Relaxed point defects in TiHf2O6 (Pbcn)

Each is one defect in a periodic cell, named by the atoms that it adds and removes. Nearby atoms may have rearranged, and its site needn't be the most stable one. Unless it was free, the lattice is the bulk crystal's, which may come from another functional.

One O vacancy (Hf32O95Ti16), relaxed in r2SCAN:
143
Lattice="0 11.1933 0 0 -5.5967 -10.1918 -14.4366 -11.1933 0" pbc="T T T"
O -10.71 -11.746 -9.942
O -6.17 -8.97 -9.858
O -10.959 -8.94 -9.937
O -1.063 -6.168 -9.864
O -10.669 -6.121 -9.916
O -11 -3.364 -9.944
O -6.19 -3.377 -9.866
O -1.068 -0.567 -9.87
O -5.97 -6.246 -9.65
O -1.262 -3.442 -9.644
O -5.94 -0.653 -9.64
O -1.252 2.16 -9.643
Hf -9.552 -4.464 -9.092
Hf -12.103 -12.92 -9.047
Hf -9.58 -10.123 -9.038
Hf -12.082 -7.303 -9.042
Ti -7.225 -7.436 -8.92
Ti -0.011 -4.639 -8.921
Ti -7.25 -1.855 -8.902
Ti 0 0.961 -8.921
Hf -4.881 -4.523 -8.811
Hf -2.362 -1.72 -8.803
Hf -4.883 1.054 -8.804
Hf -2.36 3.872 -8.801
O -13.199 -14.629 -8.197
O -13.186 -9.029 -8.203
O -8.439 -6.174 -8.212
O -8.495 -0.67 -8.186
O -13.385 -11.761 -7.982
O -8.297 -8.953 -7.968
O -13.37 -6.154 -7.968
O -3.752 -6.149 -7.907
O -3.496 -3.348 -7.904
O -3.755 -0.562 -7.891
O -3.486 2.241 -7.913
O -10.703 -10.635 -7.388
O -10.964 -7.817 -7.388
O -10.663 -4.997 -7.428
O -10.948 -2.255 -7.412
O -6.175 -7.82 -7.313
O -6.212 -2.244 -7.309
O -1.067 0.57 -7.324
O -1.069 6.165 -7.322
O -5.977 -4.958 -7.108
O -1.258 -2.154 -7.099
O -5.988 0.643 -7.088
O -1.258 3.442 -7.094
Hf -12.085 -9.455 -6.49
Hf -9.56 -6.632 -6.516
Hf -12.084 -3.879 -6.503
Hf -9.575 -1.084 -6.478
Ti -7.2 -3.756 -6.36
Ti -0.004 -0.952 -6.379
Ti -7.234 1.85 -6.367
Ti -0.007 4.645 -6.373
Hf -4.879 -6.665 -6.256
Hf -2.36 -3.869 -6.26
Hf -2.365 1.721 -6.266
Hf -4.89 -1.092 -6.25
O -13.192 -7.744 -5.651
O -8.499 -4.933 -5.664
O -13.184 -2.151 -5.664
O -8.482 0.65 -5.645
O -13.388 -10.614 -5.438
O -8.289 -7.803 -5.431
O -13.385 -5.021 -5.431
O -3.751 -5.041 -5.362
O -8.304 -2.24 -5.405
O -3.479 -2.241 -5.361
O -3.754 0.545 -5.367
O -3.495 3.347 -5.361
O -10.709 -6.136 -4.866
O -10.97 -8.946 -4.831
O -10.972 -3.348 -4.847
O -6.122 -3.31 -4.756
O -1.059 -0.573 -4.773
O -10.712 -0.55 -4.832
O -6.18 2.238 -4.753
O -1.066 5.026 -4.773
O -1.259 -3.443 -4.55
O -1.269 2.15 -4.551
O -5.985 -6.228 -4.544
O -5.984 -0.627 -4.548
Hf -12.085 -7.309 -3.948
Hf -9.582 -4.517 -3.942
Hf -12.097 -1.727 -3.943
Hf -9.584 1.069 -3.932
Ti -7.24 -7.431 -3.827
Ti -7.222 -1.85 -3.826
Ti -0.011 0.956 -3.835
Ti -0.005 6.55 -3.828
Hf -4.867 -4.517 -3.706
Hf -2.354 -1.725 -3.709
Hf -4.87 1.069 -3.724
Hf -2.364 3.871 -3.714
O -13.203 -9.029 -3.116
O -8.49 -6.237 -3.099
O -13.193 -3.442 -3.101
O -8.48 -0.641 -3.098
O -13.38 -11.752 -2.878
O -13.387 -6.164 -2.883
O -8.284 -3.375 -2.87
O -8.309 2.248 -2.86
O -3.482 -3.344 -2.805
O -3.746 -0.55 -2.816
O -3.5 2.254 -2.808
O -3.745 5.049 -2.815
O -10.975 -7.84 -2.289
O -10.704 -5.059 -2.289
O -10.964 -2.253 -2.297
O -10.708 0.549 -2.282
O -6.183 -2.218 -2.201
O -1.065 0.574 -2.224
O -6.219 3.399 -2.18
O -1.064 6.172 -2.225
O -5.968 -4.942 -1.998
O -5.972 0.653 -2.004
O -1.265 3.446 -2.004
O -1.251 9.042 -2.001
Hf -12.115 -9.472 -1.414
Hf -9.572 -6.696 -1.383
Hf -12.087 -3.875 -1.395
Hf -9.57 -1.083 -1.394
Ti -7.224 -3.757 -1.268
Ti -7.217 1.835 -1.283
Ti -0.015 4.648 -1.281
Ti -0.005 10.242 -1.276
Hf -4.866 -1.076 -1.163
Hf -2.362 1.73 -1.164
Hf -4.87 4.531 -1.154
Hf -2.352 7.324 -1.156
O -13.205 -7.751 -0.561
O -13.182 -2.146 -0.557
O -8.465 0.609 -0.568
O -8.461 -4.992 -0.543
O -13.385 -5.024 -0.332
O -8.298 -2.25 -0.316
O -3.478 -2.242 -0.266
O -13.384 0.568 -0.326
O -3.75 0.555 -0.265
O -3.487 3.348 -0.259
O -3.736 6.151 -0.259
O -8.415 3.243 -0.207
